Relaxed structures from a DFT study of one added water molecule (whole or as two hydroxyls) in amorphous In-Ga-Zn oxide (In:Ga:Zn = 1:3:2)

They can include metastable forms and reference structures, such as a clean host or a free molecule. Learned potentials proposed many of the starting structures, and made any amorphous part.

A periodic cell (Ga36H2In12O97Zn24), relaxed in r2SCAN:
171
Lattice="12.8426 0 0 0 12.8426 0 0 0 12.8426" pbc="T T T"
O 8.97 6.169 0.027
H 9.481 5.334 0.055
In 2.237 3.084 0.195
O 4.179 8.584 0.206
O 7.055 1.116 0.329
Ga 5.954 2.612 0.305
In 3.687 6.466 0.345
Ga 10.154 12.108 0.31
Zn 12.018 3.174 0.369
Zn 10.324 7.655 0.461
O 6.311 10.175 0.487
In 8.842 2.457 0.611
Zn 0.265 6.008 0.645
O 7.231 3.865 0.792
O 0.759 12.019 0.842
O 10.382 3.868 0.936
Ga 6.96 12.153 1.056
O 4.405 2.865 1.224
O 1.824 6.996 1.157
O 2.191 1.272 1.284
O 0.687 4.132 1.309
O 9.733 9.242 1.323
In 4.355 10.433 1.314
In 7.272 5.918 1.362
O 11.455 6.489 1.524
Zn 1.093 8.642 1.638
Zn 7.798 9.454 1.683
Zn 4.047 1.068 2.013
O 10.733 11.913 2.027
O 5.282 12.401 1.984
O 4.322 5.724 2.183
O 6.961 7.764 2.163
Ga 10.528 5.114 2.349
Ga 10.842 10.05 2.505
O 2.522 10.13 2.467
Ga 1.028 11.25 2.481
O 9.015 1.539 2.552
O 12.663 9.819 2.58
O 7.75 11.333 2.588
Zn 0.954 1.556 2.748
Zn 5.09 3.979 2.819
O 8.795 5.436 2.841
O 11.898 1.846 2.932
Ga 10.582 0.639 3.047
Zn 0.622 4.757 3.158
O 5.138 9.68 3.268
O 6.324 2.542 3.395
Ga 3.318 6.119 3.662
Zn 6.015 11.377 3.67
O 1.183 12.607 3.68
O 1.495 6.342 3.838
Zn 5.989 7.797 3.832
O 3.515 1.651 3.875
O 11.548 4.678 3.866
Ga 8.075 2.232 3.965
O 1.154 3.096 4.064
O 6.34 5.447 4.229
O 10.069 9.913 4.161
Zn 8.838 11.454 4.287
O 3.818 4.447 4.425
In 3.442 9.641 4.465
Zn 12.058 2.881 4.623
Ga 8.146 5.201 4.59
Ga 2.657 0.118 4.729
O 4.01 7.511 4.678
O 4.467 12.236 4.723
O 10.16 12.839 4.682
In 5.455 1.278 4.858
O 8.895 3.534 4.965
O 11.821 7.541 5.001
Ga 2.714 3.014 5.121
Ga 0.802 7.533 5.096
O 1.53 9.219 5.205
O 7.193 11.367 5.325
Zn 11.038 5.808 5.429
O 7.517 1.303 5.5
O 7.056 8.287 5.468
Ga 10.878 9.032 5.527
Ga 5.367 4.639 5.671
O 9.173 6.294 5.673
O 2.478 11.485 5.922
O 2.225 1.386 6.07
O 4.849 2.839 6.171
O 4.723 9.926 6.229
Ga 6.561 9.864 6.226
H 1.867 4.877 6.292
Zn 10.989 0.01 6.388
Ga 0.884 10.693 6.399
O 11.981 2.192 6.505
O 2.123 4.005 6.639
O 1.492 6.741 6.621
Zn 3.46 7.239 6.6
Ga 8.364 7.629 6.612
O 12.066 9.929 6.552
O 6.989 4.606 6.71
Ga 4.222 11.654 6.738
Zn 8.134 3.024 6.83
O 12.003 5.072 6.947
O 9.681 8.87 6.942
O 5.387 0.258 7
O 4.557 5.677 7.008
O 12.805 12.438 7.008
Ga 0.749 1.325 7.116
In 7.537 12.711 7.124
O 9.519 12.294 7.459
Ga 11.382 3.526 7.745
Ga 5.261 1.947 7.794
O 7.281 10.441 7.833
Ga 0.477 5.932 7.94
O 9.572 3.495 8.103
Zn 9.518 10.497 8.07
O 7.075 1.918 8.227
Zn 3.353 4.498 8.199
O 7.467 7.477 8.228
O 1.182 10.27 8.24
In 6.359 5.719 8.315
O 3.424 8.168 8.289
Zn 12.421 9.027 8.302
O 3.848 11.392 8.504
Ga 2.886 9.858 8.781
O 1.043 1.235 8.925
O 4.075 2.82 8.871
O 12.424 7.237 8.938
O 1.776 5.275 9.088
In 0.052 12.095 9.246
O 12.143 3.65 9.374
O 11.555 10.402 9.368
In 7.061 9.142 9.537
O 4.73 5.61 9.659
Ga 9.157 4.181 9.775
Ga 4.018 7.314 9.806
O 11.49 0.838 9.941
O 7.497 5.076 10.015
O 8.992 10.237 10.036
O 5.285 0.65 10.125
O 8.446 0.279 10.232
Zn 7.048 1.657 10.225
Ga 12.835 2.176 10.171
O 10.03 5.743 10.201
O 5.344 8.358 10.427
Ga 4.214 2.068 10.537
Ga 11.591 6.634 10.486
O 3.064 10.058 10.559
O 6.361 10.876 10.582
In 4.444 11.633 10.614
Ga 9.941 1.198 10.775
Ga 10.601 9.782 10.821
Ga 1.728 5.622 10.874
O 8.995 2.798 11
Zn 8.466 6.675 10.97
Ga 7.969 11.537 10.97
O 2.725 7.176 11.103
O 0.997 12.104 11.128
Zn 5.843 4.98 11.194
O 5.676 3.014 11.334
O 10.848 8.082 11.405
O 0.032 5.843 11.537
O 7.689 8.306 11.497
O 2.851 1.605 11.593
O 0.351 2.497 11.936
Zn 2.502 8.95 11.947
O 2.887 4.753 12.042
O 11.183 11.002 12.098
Ga 5.953 8.458 12.244
Ga 0.194 10.937 12.309
Ga 2.117 0.082 12.543
O 10.258 1.036 12.644
O 5.797 6.36 12.585
O 0.755 9.262 12.614
O 3.628 11.831 12.62
O 8.436 11.64 12.745

A periodic cell (Ga36H2In12O97Zn24), relaxed in HSE06:
171
Lattice="12.8426 0 0 0 12.8426 0 0 0 12.8426" pbc="T T T"
O 8.979 6.17 0.027
H 9.488 5.339 0.061
In 2.223 3.084 0.172
O 4.16 8.58 0.204
Ga 5.966 2.622 0.306
Ga 10.136 12.108 0.323
O 7.066 1.131 0.361
Zn 12.021 3.199 0.351
In 3.676 6.473 0.357
Zn 10.334 7.662 0.467
O 6.305 10.129 0.479
In 8.846 2.461 0.623
Zn 0.269 6.013 0.634
O 7.241 3.873 0.787
O 0.779 12.022 0.843
O 10.377 3.867 0.933
Ga 6.963 12.173 1.073
O 4.413 2.859 1.212
O 1.819 7.005 1.152
O 2.187 1.287 1.265
O 0.685 4.135 1.3
In 7.288 5.922 1.346
O 9.737 9.238 1.345
In 4.362 10.424 1.302
O 11.454 6.477 1.52
Zn 1.11 8.668 1.616
Zn 7.794 9.446 1.681
Zn 4.04 1.072 2.004
O 10.71 11.917 2.037
O 5.276 12.39 1.967
O 4.301 5.723 2.187
O 6.978 7.742 2.179
Ga 10.526 5.111 2.345
O 2.53 10.132 2.46
Ga 10.849 10.056 2.512
Ga 1.04 11.252 2.476
O 9.019 1.557 2.563
O 12.666 9.836 2.573
O 7.732 11.331 2.591
Zn 0.952 1.551 2.744
Zn 5.054 3.971 2.813
O 8.792 5.425 2.834
O 11.896 1.823 2.961
Ga 10.569 0.637 3.064
Zn 0.609 4.764 3.151
O 5.127 9.674 3.258
O 6.306 2.55 3.388
Ga 3.314 6.113 3.672
Zn 5.998 11.366 3.673
O 1.204 12.607 3.667
O 1.496 6.342 3.842
Zn 5.994 7.772 3.838
O 3.505 1.659 3.872
O 11.536 4.68 3.866
Ga 8.05 2.238 3.958
O 1.152 3.106 4.048
O 10.09 9.913 4.17
O 6.337 5.455 4.258
Zn 8.829 11.432 4.283
O 3.817 4.446 4.433
In 3.442 9.619 4.449
Zn 12.067 2.883 4.624
Ga 8.142 5.206 4.577
Ga 2.656 0.127 4.731
O 4.003 7.505 4.681
O 4.47 12.263 4.723
O 10.144 12.824 4.689
In 5.435 1.3 4.848
O 8.853 3.533 4.969
O 11.833 7.546 5.014
Ga 2.695 3.021 5.112
Ga 0.812 7.535 5.099
O 1.541 9.221 5.2
O 7.188 11.341 5.332
Zn 11.039 5.818 5.433
O 7.486 1.282 5.46
O 7.049 8.278 5.479
Ga 10.889 9.033 5.538
Ga 5.366 4.642 5.684
O 9.163 6.286 5.672
O 2.477 11.502 5.923
O 2.2 1.397 6.057
O 4.854 2.839 6.171
Ga 6.543 9.848 6.229
O 4.712 9.936 6.202
H 1.882 4.893 6.295
Ga 0.895 10.69 6.403
Zn 10.972 12.788 6.394
O 11.992 2.212 6.508
O 2.125 4.016 6.629
O 1.496 6.742 6.62
Zn 3.462 7.229 6.611
Ga 8.357 7.618 6.613
O 12.081 9.922 6.559
O 6.969 4.601 6.742
Ga 4.22 11.658 6.726
Zn 8.142 3.051 6.843
O 9.674 8.859 6.931
O 5.386 0.258 7.001
O 12.003 5.086 6.956
O 4.555 5.669 7.023
O 12.792 12.432 7.012
Ga 0.731 1.316 7.109
In 7.52 12.727 7.073
O 9.473 12.271 7.449
Ga 11.392 3.536 7.744
Ga 5.272 1.948 7.783
O 7.261 10.397 7.839
Ga 0.481 5.941 7.941
Zn 9.395 10.471 8.044
O 9.585 3.509 8.107
O 7.085 1.899 8.206
Zn 3.348 4.481 8.199
O 7.461 7.469 8.229
O 1.21 10.279 8.228
In 6.36 5.718 8.329
O 3.442 8.173 8.293
Zn 12.444 9.047 8.324
O 3.886 11.378 8.495
Ga 2.906 9.863 8.774
O 1.034 1.224 8.914
O 4.1 2.814 8.875
O 12.431 7.243 8.938
O 1.778 5.279 9.088
In 0.07 12.101 9.258
O 12.157 3.64 9.364
O 11.644 10.403 9.441
In 7.047 9.125 9.55
O 4.747 5.623 9.668
Ga 9.171 4.185 9.778
Ga 4.02 7.315 9.809
O 11.495 0.835 9.958
O 7.51 5.076 10.016
O 9.012 10.232 10.036
O 5.292 0.641 10.144
Zn 7.056 1.629 10.204
Ga 12.835 2.17 10.163
O 10.047 5.742 10.198
O 8.459 0.27 10.262
O 5.327 8.374 10.436
Ga 4.231 2.064 10.542
Ga 11.596 6.648 10.483
O 3.062 10.082 10.547
O 6.375 10.873 10.574
In 4.464 11.622 10.609
Ga 9.948 1.198 10.788
Ga 10.62 9.792 10.828
Ga 1.729 5.629 10.871
O 9.016 2.8 10.992
Zn 8.485 6.67 10.966
Ga 7.981 11.521 10.973
O 2.723 7.178 11.092
O 0.995 12.124 11.139
Zn 5.855 4.982 11.198
O 5.682 3.012 11.339
O 10.847 8.087 11.406
O 0.036 5.854 11.526
O 7.672 8.287 11.472
O 2.859 1.612 11.587
O 0.351 2.515 11.918
Zn 2.5 8.956 11.921
O 2.87 4.769 12.058
O 11.175 11.004 12.127
Ga 5.942 8.45 12.245
Ga 0.188 10.959 12.312
Ga 2.134 0.082 12.535
O 5.788 6.364 12.597
O 0.762 9.29 12.604
O 3.641 11.829 12.608
O 10.24 1.032 12.655
O 8.418 11.641 12.755

A periodic cell (Ga36In12O96Zn24), relaxed in r2SCAN:
168
Lattice="12.8426 0 0 0 12.8426 0 0 0 12.8426" pbc="T T T"
In 2.184 3.109 0.135
O 8.331 11.776 0.069
O 7.087 1.373 0.305
Ga 5.951 2.855 0.342
Zn 10.178 7.744 0.336
O 3.989 8.623 0.342
Ga 10.128 12.097 0.29
O 6.361 9.864 0.416
In 8.866 2.611 0.485
Zn 0.081 5.845 0.47
In 3.486 6.479 0.469
Zn 12.044 2.811 0.678
O 7.296 4.082 0.673
O 0.742 12.072 0.785
O 10.447 3.842 0.907
O 1.562 6.926 1.132
O 2.223 1.308 1.259
O 4.404 2.997 1.271
O 0.659 4.108 1.308
In 7.316 6.099 1.331
O 11.339 6.566 1.345
O 9.752 9.389 1.28
In 4.453 10.528 1.3
Ga 7.173 12.656 1.332
Zn 0.713 8.512 1.482
Zn 7.812 9.52 1.706
O 5.374 12.516 1.912
Zn 4.082 1.178 2.029
O 10.782 11.983 1.983
Ga 10.506 5.16 2.211
O 4.198 5.788 2.288
O 8.925 1.497 2.44
O 7.019 7.834 2.361
Ga 1.07 11.324 2.444
O 12.684 9.881 2.483
Ga 10.861 10.142 2.486
O 2.662 10.437 2.516
O 11.91 1.942 2.695
O 7.774 11.472 2.654
Zn 1.044 1.656 2.784
O 8.797 5.5 2.753
Ga 10.584 0.734 2.937
Zn 5.041 4.053 2.912
Zn 0.629 4.906 3.087
O 6.3 2.5 3.328
O 5.174 9.796 3.279
O 11.525 4.775 3.745
Zn 6.015 11.493 3.696
O 1.116 12.694 3.672
O 3.469 1.723 3.836
Ga 3.302 6.181 3.819
Ga 8.049 2.217 3.922
O 1.484 6.432 3.895
Zn 5.906 7.944 3.875
O 1.082 3.216 4.053
O 6.322 5.315 4.219
O 10.138 10.051 4.157
Zn 8.887 11.574 4.341
In 3.423 9.799 4.444
Zn 12.007 3.006 4.53
Ga 8.155 5.222 4.494
O 10.187 0.179 4.61
O 3.762 4.497 4.566
Ga 2.623 0.236 4.703
O 4.001 7.639 4.729
O 4.441 12.317 4.713
In 5.385 1.375 4.881
O 8.901 3.55 4.859
O 11.847 7.606 4.918
Ga 0.831 7.677 5.108
O 1.45 9.421 5.106
Ga 2.472 3.286 5.305
Zn 11.027 5.883 5.342
O 7.213 11.418 5.318
O 7.505 1.353 5.508
O 6.946 8.323 5.546
Ga 10.896 9.055 5.471
O 9.143 6.36 5.575
Ga 5.41 4.655 5.741
O 2.189 1.53 6.043
O 2.425 11.652 5.971
Ga 6.489 9.951 6.202
O 4.648 10.058 6.233
Zn 10.991 0.298 6.342
O 4.928 2.891 6.255
O 11.957 2.177 6.42
Ga 0.849 10.768 6.408
Ga 8.335 7.666 6.574
O 12.019 9.948 6.617
O 1.522 7.1 6.704
Zn 3.505 7.287 6.683
Zn 8.132 3.022 6.758
O 1.88 4.159 6.822
O 7.047 4.649 6.771
O 12.011 5.04 6.77
O 9.643 8.927 6.833
Ga 4.155 11.775 6.775
O 5.379 0.305 7.021
O 4.595 5.713 7.04
O 12.79 12.474 7.031
Ga 0.763 1.385 7.143
In 7.553 12.701 7.143
O 9.585 12.315 7.353
Ga 0.763 5.643 7.608
Ga 11.404 3.558 7.666
Ga 5.341 1.974 7.848
O 7.141 10.59 7.8
Zn 10.134 10.572 7.791
O 9.598 3.451 8.022
Zn 3.357 4.472 8.14
O 7.164 1.856 8.246
O 1.21 10.21 8.246
O 7.533 7.527 8.251
O 3.785 8.294 8.324
Zn 12.575 8.848 8.28
In 6.379 5.779 8.355
O 3.716 11.542 8.554
O 12.448 7.046 8.742
Ga 2.95 9.885 8.764
O 1.054 1.237 8.942
O 4.158 2.872 8.901
O 1.922 5.401 9.057
In 0.064 12.099 9.219
O 12.228 3.622 9.266
O 11.482 10.333 9.273
In 7.038 9.281 9.381
Ga 9.139 4.07 9.693
O 4.788 5.748 9.706
O 11.503 0.813 9.917
Ga 4.196 7.498 9.938
O 7.531 5.051 10.026
O 5.351 0.724 10.203
Zn 7.155 1.533 10.234
Ga 12.83 2.183 10.189
O 10.109 5.541 10.232
O 8.504 0.067 10.282
Ga 11.654 6.535 10.305
O 8.796 9.94 10.448
O 3.427 9.825 10.519
Ga 4.264 2.152 10.582
O 5.84 8.113 10.626
O 6.3 10.882 10.569
In 4.43 11.714 10.606
Ga 9.953 1.079 10.772
Ga 1.819 5.722 10.807
Ga 10.579 9.702 10.769
O 8.919 2.662 10.895
Zn 8.595 6.397 11.036
O 1.066 12.012 11.055
Zn 5.785 5.101 11.243
O 2.828 7.252 11.151
Ga 7.888 11.427 11.167
O 10.885 7.989 11.267
O 5.602 3.171 11.396
O 0.096 5.825 11.4
O 2.852 1.62 11.553
Zn 2.461 9.055 11.947
O 0.299 2.389 11.984
O 11.131 11.031 11.997
O 2.864 4.8 12.054
Ga 0.14 10.989 12.278
Ga 2.119 0.121 12.53
Ga 5.755 8.329 12.481
O 0.682 9.295 12.504
O 10.269 1.038 12.637
O 3.601 11.818 12.571
O 5.631 6.412 12.734
O 8.371 7.159 12.676

A periodic cell (Ga36H2In12O97Zn24), relaxed in r2SCAN:
171
Lattice="12.8426 0 0 0 12.8426 0 0 0 12.8426" pbc="T T T"
In 2.216 3.116 0.135
O 8.328 11.784 0.072
O 7.074 1.361 0.313
Ga 5.949 2.851 0.313
O 4.003 8.626 0.311
Ga 10.124 12.102 0.289
Zn 10.133 7.749 0.374
O 6.363 9.876 0.447
In 8.861 2.592 0.482
Zn 0.103 5.858 0.506
In 3.48 6.501 0.465
O 7.297 4.077 0.62
Zn 12.067 2.81 0.671
O 0.743 12.083 0.72
O 10.457 3.806 0.876
O 1.57 6.953 1.148
O 2.247 1.297 1.235
O 4.409 2.997 1.258
O 0.689 4.109 1.304
In 7.287 6.084 1.323
O 11.309 6.534 1.316
O 9.735 9.396 1.304
In 4.44 10.514 1.303
Ga 7.14 12.629 1.323
Zn 0.76 8.568 1.434
Zn 7.805 9.502 1.735
O 5.342 12.494 1.887
Zn 4.098 1.18 2.018
O 10.784 11.996 1.976
Ga 10.504 5.115 2.177
O 4.163 5.766 2.279
O 8.956 1.53 2.447
O 6.989 7.813 2.363
O 12.681 9.895 2.431
Ga 1.075 11.316 2.377
Ga 10.865 10.158 2.483
O 2.639 10.383 2.486
Zn 1.049 1.608 2.744
O 11.935 1.93 2.659
O 8.777 5.419 2.686
O 7.768 11.49 2.667
Ga 10.598 0.741 2.936
Zn 5.059 4.053 2.9
Zn 0.652 4.84 3.103
O 6.308 2.481 3.311
O 5.134 9.77 3.287
O 1.143 12.661 3.623
O 11.527 4.711 3.714
Zn 6.033 11.429 3.715
O 3.484 1.711 3.842
Ga 3.285 6.161 3.818
Ga 8.061 2.229 3.92
O 1.465 6.371 3.922
Zn 5.916 7.958 3.91
O 1.117 3.138 4.037
O 6.289 5.288 4.196
O 10.173 10.093 4.159
Ga 8.124 5.238 4.428
Zn 8.921 11.608 4.362
Zn 12.045 2.951 4.52
In 3.391 9.764 4.474
O 10.243 0.214 4.624
O 3.755 4.473 4.561
Ga 2.63 0.131 4.689
O 4.467 12.303 4.684
O 3.977 7.6 4.759
In 5.429 1.33 4.87
O 8.857 3.579 4.888
O 11.8 7.574 4.897
Ga 0.778 7.613 5.117
O 1.417 9.33 5.11
Ga 2.624 3.071 5.162
Zn 10.981 5.844 5.246
O 7.249 11.406 5.319
O 9.123 6.422 5.395
O 7.527 1.344 5.49
O 7.027 8.325 5.494
Ga 10.845 9.025 5.464
Ga 5.393 4.644 5.739
O 2.479 11.473 5.881
O 2.298 1.358 6.043
O 4.952 2.863 6.224
Ga 6.57 9.914 6.226
O 4.723 10.038 6.232
Zn 11.152 0.273 6.33
O 12.021 2.229 6.433
Ga 0.825 10.728 6.407
Ga 8.364 7.595 6.629
O 12.007 9.845 6.627
O 1.442 6.995 6.728
Zn 3.444 7.242 6.687
Ga 4.191 11.742 6.747
Zn 8.076 3.069 6.762
O 1.815 3.719 6.824
O 7.014 4.725 6.785
O 11.94 5.085 6.787
O 9.558 8.999 6.794
O 5.402 0.285 7.004
O 4.473 5.621 7.04
O 12.83 12.376 7.014
In 7.604 12.7 7.122
Ga 1.048 2.013 7.208
O 9.646 12.365 7.323
Ga 11.36 3.545 7.64
H 9.613 5.563 7.75
Zn 10.169 10.609 7.75
Ga 5.33 1.945 7.836
Ga 0.513 5.799 7.788
O 7.154 10.649 7.818
O 9.551 3.657 8.023
O 9.624 6.504 8.01
Zn 3.239 4.412 8.07
H 10.576 6.742 8.066
O 7.215 7.648 8.126
O 7.17 1.881 8.212
O 1.21 10.147 8.238
O 3.748 8.26 8.294
Zn 12.525 8.898 8.346
In 6.272 5.817 8.364
O 3.678 11.551 8.521
Ga 2.951 9.871 8.712
O 12.228 7.058 8.804
O 1.07 1.395 8.925
O 4.139 2.873 8.864
O 1.812 5.339 9.02
In 0.119 12.232 9.104
O 12.195 3.699 9.233
O 11.454 10.344 9.283
In 7.007 9.317 9.378
O 4.715 5.796 9.73
Ga 9.109 4.094 9.779
O 11.51 0.891 9.877
O 7.512 5.114 10.013
Ga 4.194 7.588 9.965
O 5.347 0.738 10.131
Zn 7.167 1.499 10.187
Ga 12.81 2.267 10.186
O 8.518 0.031 10.255
Ga 4.263 2.163 10.547
Ga 11.585 6.499 10.477
O 3.502 9.764 10.455
O 8.761 9.906 10.491
O 10.115 5.406 10.6
O 6.285 10.902 10.59
In 4.419 11.72 10.559
O 5.865 8.115 10.653
Ga 9.954 1.058 10.75
Ga 1.852 5.717 10.786
Ga 10.553 9.712 10.766
O 8.867 2.616 10.865
O 1.057 12.054 10.971
Zn 8.517 6.397 11.099
O 2.791 7.272 11.132
Zn 5.718 5.114 11.237
Ga 7.885 11.417 11.178
O 10.855 8.006 11.319
O 5.583 3.182 11.374
O 0.141 5.84 11.424
O 2.872 1.625 11.544
Zn 2.492 9.104 11.918
O 0.318 2.436 11.968
O 2.891 4.805 12.033
O 11.118 11.038 11.989
Ga 0.134 11.02 12.189
O 0.707 9.336 12.445
Ga 2.128 0.125 12.493
Ga 5.801 8.326 12.504
O 3.571 11.775 12.511
O 10.268 1.035 12.61
O 5.614 6.404 12.741
O 8.295 7.24 12.7

A periodic cell (Ga36H2In12O97Zn24), relaxed in HSE06:
171
Lattice="12.8426 0 0 0 12.8426 0 0 0 12.8426" pbc="T T T"
In 2.197 3.119 0.117
O 8.308 11.773 0.059
O 7.077 1.365 0.348
Ga 5.954 2.855 0.322
O 3.982 8.624 0.306
Ga 10.1 12.099 0.287
Zn 10.15 7.748 0.383
In 8.853 2.585 0.515
Zn 0.113 5.866 0.505
In 3.48 6.498 0.477
O 6.338 9.861 0.451
O 7.3 4.078 0.633
Zn 12.066 2.827 0.679
O 0.764 12.084 0.715
O 10.443 3.797 0.89
O 1.577 6.97 1.134
O 2.244 1.314 1.218
O 4.42 2.998 1.268
O 0.69 4.114 1.306
In 7.302 6.091 1.313
O 11.311 6.517 1.321
O 9.741 9.398 1.307
In 4.424 10.506 1.3
Ga 7.107 12.604 1.304
Zn 0.786 8.596 1.421
Zn 7.804 9.485 1.717
O 5.318 12.477 1.87
Zn 4.091 1.191 2.02
O 10.767 12.001 1.968
Ga 10.497 5.111 2.183
O 4.155 5.771 2.285
O 6.995 7.8 2.366
O 12.682 9.911 2.424
Ga 1.083 11.319 2.372
O 8.973 1.556 2.47
Ga 10.87 10.168 2.476
O 2.632 10.366 2.481
Zn 1.06 1.61 2.746
O 11.942 1.919 2.668
O 8.774 5.423 2.692
O 7.751 11.498 2.657
Ga 10.598 0.741 2.937
Zn 5.048 4.049 2.91
Zn 0.642 4.841 3.112
O 6.3 2.467 3.323
O 5.114 9.769 3.282
O 1.167 12.661 3.609
O 11.516 4.71 3.721
Zn 6.022 11.422 3.709
O 3.478 1.712 3.849
Ga 3.284 6.158 3.824
Ga 8.048 2.223 3.929
O 1.467 6.378 3.915
Zn 5.916 7.966 3.906
O 1.117 3.143 4.039
O 10.184 10.089 4.149
O 6.285 5.27 4.216
Zn 8.918 11.597 4.344
Ga 8.117 5.231 4.428
Zn 12.05 2.948 4.516
In 3.386 9.754 4.472
O 10.25 0.197 4.617
O 3.748 4.474 4.569
Ga 2.633 0.133 4.693
O 4.47 12.319 4.686
O 3.969 7.6 4.759
In 5.421 1.335 4.874
O 8.834 3.574 4.894
O 11.807 7.579 4.91
Ga 0.786 7.613 5.119
O 1.426 9.328 5.118
Ga 2.619 3.069 5.162
Zn 10.98 5.854 5.253
O 7.247 11.393 5.311
O 9.109 6.404 5.415
O 7.512 1.328 5.486
O 7.019 8.326 5.501
Ga 10.857 9.034 5.459
Ga 5.388 4.637 5.752
O 2.479 11.476 5.88
O 2.277 1.358 6.035
O 4.943 2.855 6.221
Ga 6.559 9.914 6.221
O 4.717 10.045 6.213
Zn 11.142 0.271 6.333
O 12.02 2.233 6.44
Ga 0.832 10.727 6.422
Ga 8.369 7.609 6.622
O 12.014 9.844 6.625
O 1.446 6.984 6.721
Zn 3.447 7.233 6.694
Ga 4.19 11.741 6.743
Zn 8.083 3.071 6.77
O 1.825 3.708 6.826
O 6.992 4.699 6.811
O 11.951 5.088 6.792
O 9.562 9.008 6.774
O 5.399 0.28 7.007
O 4.475 5.615 7.049
O 12.817 12.361 7.034
In 7.597 12.688 7.096
Ga 1.043 2.02 7.208
O 9.629 12.359 7.316
Ga 11.364 3.555 7.641
Zn 10.179 10.611 7.749
Ga 5.337 1.944 7.823
H 9.629 5.584 7.761
Ga 0.517 5.806 7.794
O 7.137 10.643 7.811
O 9.56 3.666 8.028
O 9.65 6.522 8.011
Zn 3.243 4.396 8.078
H 10.6 6.75 8.079
O 7.23 7.643 8.127
O 7.168 1.857 8.2
O 1.225 10.138 8.233
O 3.76 8.267 8.293
In 6.288 5.819 8.365
Zn 12.532 8.909 8.352
O 3.699 11.542 8.519
Ga 2.961 9.873 8.711
O 12.236 7.063 8.806
O 1.055 1.399 8.919
O 4.155 2.853 8.871
O 1.815 5.336 9.023
In 0.109 12.254 9.111
O 12.207 3.697 9.224
O 11.455 10.345 9.288
In 7.011 9.314 9.367
O 4.742 5.799 9.724
Ga 9.113 4.095 9.78
O 11.508 0.899 9.895
O 7.525 5.124 10.015
Ga 4.201 7.577 9.951
O 5.357 0.726 10.179
Zn 7.182 1.472 10.161
Ga 12.806 2.272 10.183
O 8.537 0.021 10.264
Ga 11.591 6.507 10.475
O 3.493 9.779 10.452
O 8.764 9.901 10.472
Ga 4.275 2.154 10.557
O 10.133 5.402 10.585
O 5.856 8.132 10.644
O 6.295 10.894 10.577
In 4.434 11.707 10.557
Ga 9.952 1.068 10.761
O 8.863 2.613 10.848
Ga 1.853 5.723 10.786
Ga 10.554 9.716 10.767
O 1.036 12.069 10.967
Zn 8.551 6.4 11.093
O 2.801 7.269 11.11
Zn 5.732 5.118 11.237
Ga 7.893 11.408 11.161
O 10.851 8.009 11.311
O 5.561 3.193 11.398
O 0.148 5.863 11.421
O 2.863 1.636 11.535
Zn 2.48 9.088 11.894
O 0.309 2.464 11.961
O 11.11 11.041 11.994
O 2.869 4.819 12.053
Ga 0.127 11.038 12.189
O 0.704 9.357 12.437
Ga 2.141 0.129 12.485
Ga 5.765 8.331 12.49
O 3.577 11.78 12.497
O 10.239 1.031 12.617
O 5.613 6.418 12.744
O 8.325 7.213 12.707
